Relaxed structures from a DFT study of interstitial H next to interstitial N in AlN (P63mc)

They can include metastable forms, forms that only their symmetry keeps from distorting, and reference structures, such as a clean host or a free molecule. Many lattices were held, and may come from another functional. Learned potentials proposed many of the starting structures, and made any amorphous part.

A supercell with the defect (80 Al, 1 H and 81 N atoms), relaxed in r2SCAN:
162
Lattice="-12.4285 0 0 6.2142 -5.3817 9.9579 -1.5536 13.4542 0" pbc="T T T"
Al -3.099 1.791 0
Al -10.876 4.493 0.004
Al -12.428 7.181 0.003
Al -9.32 7.174 0.002
Al -6.21 7.176 -0.001
Al -7.768 9.867 0.002
Al -4.659 9.866 0.002
Al -9.335 12.551 0.003
Al -6.214 12.556 0.004
H 0.378 -0.222 1.174
N -11.037 -0.359 1.269
N -7.79 -0.913 1.906
N -4.655 -0.897 1.898
N -1.508 -0.912 1.911
N -9.303 1.823 1.909
N -6.218 1.78 1.898
N -3.102 1.785 1.902
N -0.016 1.847 1.918
N -10.876 4.493 1.904
N -7.758 4.49 1.9
N -4.662 4.474 1.898
N -1.563 4.497 1.897
N -9.315 7.162 1.901
N -6.209 7.177 1.903
N -3.118 7.159 1.896
N 0 7.178 1.902
N -10.857 9.835 1.892
N -1.571 9.829 1.895
N -7.766 9.866 1.905
N -4.659 9.869 1.905
N -10.881 -1.113 2.514
Al -7.777 0.894 2.496
Al -4.66 0.898 2.487
Al -1.544 0.908 2.506
Al -9.314 3.606 2.49
Al -6.215 3.575 2.479
Al -3.103 3.584 2.483
Al -0.012 3.618 2.501
Al -10.876 6.281 2.489
Al -7.759 6.276 2.487
Al -4.665 6.265 2.486
Al -1.556 6.282 2.485
Al -9.312 8.946 2.483
Al -3.118 8.939 2.482
Al -6.212 8.969 2.49
Al 0.002 8.968 2.498
Al -7.763 11.666 2.485
Al -4.657 11.668 2.486
Al -10.855 0.984 2.553
Al -10.788 11.561 2.615
Al -1.643 11.524 2.668
N -6.211 -1.781 4.378
N -3.111 -1.781 4.379
N -7.773 0.894 4.398
N -4.659 0.898 4.388
N -1.55 0.894 4.405
N 1.553 0.959 4.445
N -9.321 3.598 4.389
N -6.214 3.577 4.376
N -3.102 3.583 4.383
N -0.006 3.605 4.402
N -7.762 6.278 4.394
N -4.663 6.27 4.393
N -1.553 6.279 4.384
N 1.551 6.278 4.387
N -9.325 8.958 4.377
N -6.214 8.972 4.396
N -3.106 8.955 4.378
N -0.002 8.967 4.404
N -0.07 -1.85 4.529
N -9.268 -1.841 4.493
Al 1.548 -0.894 4.899
Al -7.786 9.879 4.946
Al -4.644 9.879 4.95
Al -7.753 -0.893 5.016
Al -4.662 -0.895 4.978
Al -1.58 -0.891 5.032
Al -9.313 1.811 5.004
Al -6.215 1.789 4.978
Al -3.107 1.793 4.982
Al -0.008 1.815 5.005
Al -7.763 4.474 4.961
Al -4.661 4.466 4.959
Al -1.558 4.49 4.983
Al 1.554 4.487 4.983
Al -9.326 7.173 4.964
Al -6.211 7.175 4.973
Al -3.104 7.17 4.965
Al -0.001 7.169 4.982
Al -1.564 9.823 5.044
Al 1.559 9.835 5.029
N -6.247 -3.562 6.828
N -3.078 -3.565 6.832
N 0.001 -3.614 6.925
N 3.105 -3.608 6.915
N -7.763 -0.884 6.903
N -4.661 -0.898 6.878
N -1.565 -0.884 6.916
N 1.551 -0.896 6.854
N -6.212 1.791 6.878
N -3.108 1.792 6.881
N -0.008 1.803 6.899
N 3.112 1.798 6.897
N -7.767 4.463 6.851
N -4.658 4.462 6.853
N -1.557 4.487 6.884
N 1.555 4.486 6.884
N -9.334 7.18 6.857
N -6.209 7.179 6.901
N -3.094 7.178 6.857
N 0 7.168 6.884
Al -6.218 9.045 7.346
Al -4.62 6.249 7.4
Al -7.803 6.25 7.398
Al -6.218 -1.784 7.471
Al -3.109 -1.789 7.482
Al 0.005 -1.793 7.455
Al 3.099 -1.791 7.454
Al -7.766 0.904 7.481
Al -4.661 0.896 7.47
Al -1.556 0.905 7.487
Al 1.551 0.888 7.456
Al -6.213 3.582 7.461
Al -3.105 3.581 7.469
Al 0 3.593 7.476
Al 3.107 3.586 7.473
Al -1.552 6.279 7.473
Al 1.552 6.278 7.469
Al -3.118 8.964 7.477
Al 0.002 8.956 7.496
Al 3.115 8.967 7.473
N -4.671 -4.368 9.186
N -7.788 6.252 9.274
N -4.626 6.253 9.292
N -1.574 -4.493 9.376
N 1.555 -4.49 9.387
N 4.68 -4.492 9.378
N -6.22 -1.77 9.367
N -3.108 -1.785 9.378
N -0.001 -1.799 9.366
N 3.107 -1.797 9.366
N -4.661 0.904 9.37
N -1.552 0.903 9.381
N 1.552 0.893 9.365
N 4.661 0.908 9.377
N -6.213 3.592 9.363
N -3.105 3.586 9.368
N 0.001 3.593 9.376
N 3.107 3.59 9.372
N -1.556 6.282 9.376
N 1.556 6.28 9.373
Al -6.19 7.221 9.491
Al -6.2 -3.555 9.945
Al 4.664 4.492 9.95
Al 3.121 7.158 9.943
Al -3.134 -3.586 9.953
Al -0.009 -3.593 9.954
Al -1.55 -0.897 9.955
Al 1.552 -0.903 9.952
Al 4.654 -0.888 9.955
Al 3.102 1.792 9.953
Al -4.66 4.486 9.952
